Relaxed structures: NaMgHBr2

In NaMgHBr2, every Na atom was replaced by Li, Cu, Rb or Ag. Each began in the structure of NaMgHBr2, and the atoms and the lattice relaxed within its symmetry.

AgMgHBr2 (P2/m), held on the lattice of NaMgHBr2, relaxed in PBEsol (GPAW):
{"group": "P2/m", "cell": {"a": 3.71, "b": 3.761, "c": 7.443, "beta": 90.04}, "sites": [["Ag", "1f", 0, 0.5, 0.5], ["Br", "2m", 0.4974, 0, 0.727], ["H", "1b", 0, 0.5, 0], ["Mg", "1e", 0.5, 0.5, 0]]}
